Relaxed point defects in ZnHgSn2P4 (I-42m)

Each is one defect in a periodic cell, named by the atoms that it adds and removes. Nearby atoms may have rearranged, and its site needn't be the most stable one. Unless it was free, the lattice is the bulk crystal's, which may come from another functional.

Sn in place of one Zn atom (Hg6P24Sn13Zn5, charge +2), loosely relaxed in r2SCAN:
48
Lattice="2.8772 -8.6315 -5.775 2.8772 8.6315 -5.775 8.6315 -2.8772 5.775" pbc="T T T"
Sn 5.8 -2.9 -8.629
Sn 8.674 -0.032 -8.609
Sn 5.712 2.925 -8.614
P 4.231 -4.222 -7.151
P 7.268 -1.508 -7.127
P 4.248 1.505 -7.136
Hg 5.815 -5.702 -5.869
Zn 8.618 -2.889 -5.77
Zn 8.62 2.867 -5.787
Hg 5.753 -0.002 -5.744
Hg 11.443 0.056 -5.671
Hg 5.804 5.696 -5.671
P 7.26 -4.239 -4.392
P 4.235 -1.523 -4.401
P 9.965 -1.525 -4.394
P 7.268 1.518 -4.404
P 4.221 4.216 -4.393
P 4.33 -7.174 -4.327
P 12.92 -4.331 -4.345
Sn 8.634 -5.746 -2.898
Sn 5.752 -2.871 -2.888
Sn 2.917 0.044 -2.934
Sn 8.607 -0.003 -2.894
Sn 11.456 2.85 -2.928
Sn 5.761 2.869 -2.898
Sn 8.598 5.712 -2.928
Sn 11.462 -2.835 -2.845
P 10.061 -10.051 -1.441
P 7.126 -7.101 -1.374
P 4.399 -4.386 -1.37
P 10.14 -4.399 -1.374
P 1.446 -1.444 -1.437
P 7.113 -1.368 -1.38
P 10.153 1.337 -1.39
P 4.411 1.354 -1.38
P 7.096 4.402 -1.382
Hg 8.57 2.813 -0.114
Sn 11.506 -11.504 0.001
Zn 11.509 -5.735 -0.012
Hg 8.623 -2.879 -0.025
Zn 5.769 -0.009 -0.019
Zn 11.508 -0.011 -0.014
P 10.156 -7.093 1.372
P 7.111 -4.39 1.352
P 10.136 -1.368 1.351
P 4.403 -1.344 1.375
P 7.103 1.361 1.369
Sn 8.676 0.046 2.834

Zn in place of one Sn atom (Hg16P64Sn31Zn17, charge -2), relaxed in r2SCAN:
128
Lattice="11.5087 11.5087 0 -11.5087 11.5087 0 0 11.5087 11.5501" pbc="T T T"
Zn -0.047 5.734 0.044
Zn 5.741 5.754 0.007
Hg -8.629 8.646 -0.001
Hg -2.885 8.626 0
Hg 2.865 8.621 0.023
Zn 5.765 11.527 0.004
Zn -11.468 11.554 0.043
Hg -2.865 20.149 0.019
Hg -2.818 2.952 0.08
Hg -8.7 14.318 0.091
P -4.385 7.115 1.389
P 1.367 7.103 1.392
P -7.115 10.158 1.387
P -1.353 10.152 1.374
P 4.403 10.154 1.374
P -4.387 12.872 1.38
P 1.369 12.874 1.378
P 7.136 12.879 1.378
P -7.123 15.9 1.378
P -1.352 15.906 1.368
P 4.403 15.909 1.371
P -4.389 18.625 1.38
P 1.368 18.629 1.381
P -1.354 21.67 1.381
P -1.266 4.339 1.461
P -10.244 12.93 1.481
Sn -2.825 5.709 2.839
Sn -8.69 11.547 2.845
Zn 0.001 2.887 2.884
Sn -5.756 8.628 2.878
Sn -0.002 8.612 2.889
Sn -2.88 11.503 2.885
Sn 2.879 11.504 2.891
Sn -5.769 14.383 2.884
Sn 0 14.384 2.886
Sn 5.77 14.381 2.883
Sn -8.673 17.205 2.936
Sn -2.879 17.26 2.887
Sn 2.878 17.261 2.885
Sn -5.753 20.139 2.896
Sn 0.002 20.155 2.89
Sn -2.835 23.071 2.925
P -10.047 15.649 4.304
P -1.459 24.631 4.296
P -1.518 7.256 4.396
P -4.243 9.99 4.392
P 1.509 9.994 4.394
P -7.286 13.024 4.391
P -1.523 13.029 4.402
P 4.23 13.031 4.401
P -4.247 15.751 4.393
P 1.506 15.751 4.396
P 7.274 15.751 4.382
P -7.282 18.783 4.389
P -1.525 18.784 4.399
P 4.229 18.784 4.401
P -4.237 21.511 4.38
P 1.505 21.517 4.395
Zn -8.657 14.429 5.727
Hg -11.441 17.193 5.687
Hg -0.073 23.083 5.689
Zn -2.842 25.86 5.719
Zn -2.866 8.629 5.763
Hg -5.761 11.517 5.756
Hg 0.004 11.508 5.784
Zn -2.88 14.397 5.78
Zn 2.878 14.397 5.784
Hg -5.765 17.271 5.773
Hg -0.003 17.27 5.784
Hg 5.764 17.251 5.758
Zn -8.633 20.138 5.777
Zn -2.877 20.162 5.774
Zn 2.869 20.16 5.767
Hg -5.743 23.015 5.774
P -7.266 15.741 7.15
P -10 18.768 7.139
P -4.23 18.785 7.148
P 7.281 18.778 7.146
P -1.493 21.52 7.143
P -4.219 24.546 7.138
P 1.521 24.533 7.122
P -1.502 27.256 7.125
P -1.511 9.991 7.158
P -4.234 13.022 7.153
P 1.522 13.031 7.162
P -1.508 15.75 7.165
P 4.251 15.755 7.163
P 1.529 18.786 7.156
P -7.265 21.508 7.156
P 4.248 21.507 7.155
Sn -8.63 17.262 8.649
Sn -2.879 23.01 8.648
Sn 2.863 23.025 8.649
Sn 0 25.887 8.633
Sn -2.864 28.748 8.647
Sn -2.861 11.516 8.675
Sn -5.754 14.392 8.663
Sn -0.002 14.384 8.69
Sn 2.861 17.243 8.679
Sn -2.881 17.263 8.67
Sn -11.496 20.134 8.66
Sn -5.757 20.139 8.66
Sn -0.015 20.138 8.659
Sn 5.755 20.133 8.663
Sn -8.627 23.014 8.677
Sn -5.755 25.872 8.663
P -1.374 12.88 10.194
P -4.391 15.894 10.179
P 1.35 15.901 10.205
P -7.127 18.63 10.164
P -1.365 18.623 10.173
P 4.38 18.626 10.172
P -10.167 21.67 10.182
P -4.404 21.664 10.173
P 1.358 21.653 10.172
P 7.113 21.659 10.176
P -7.141 24.399 10.182
P -1.368 24.382 10.157
P 4.387 24.377 10.163
P -4.408 27.417 10.171
P 1.352 27.412 10.162
P -1.376 30.138 10.161
Zn -5.746 17.277 11.541
Zn -5.769 23.027 11.547
Zn -0.001 23.025 11.54
Hg -2.881 25.893 11.54
Hg 2.88 25.9 11.543
Zn 0.002 28.785 11.537
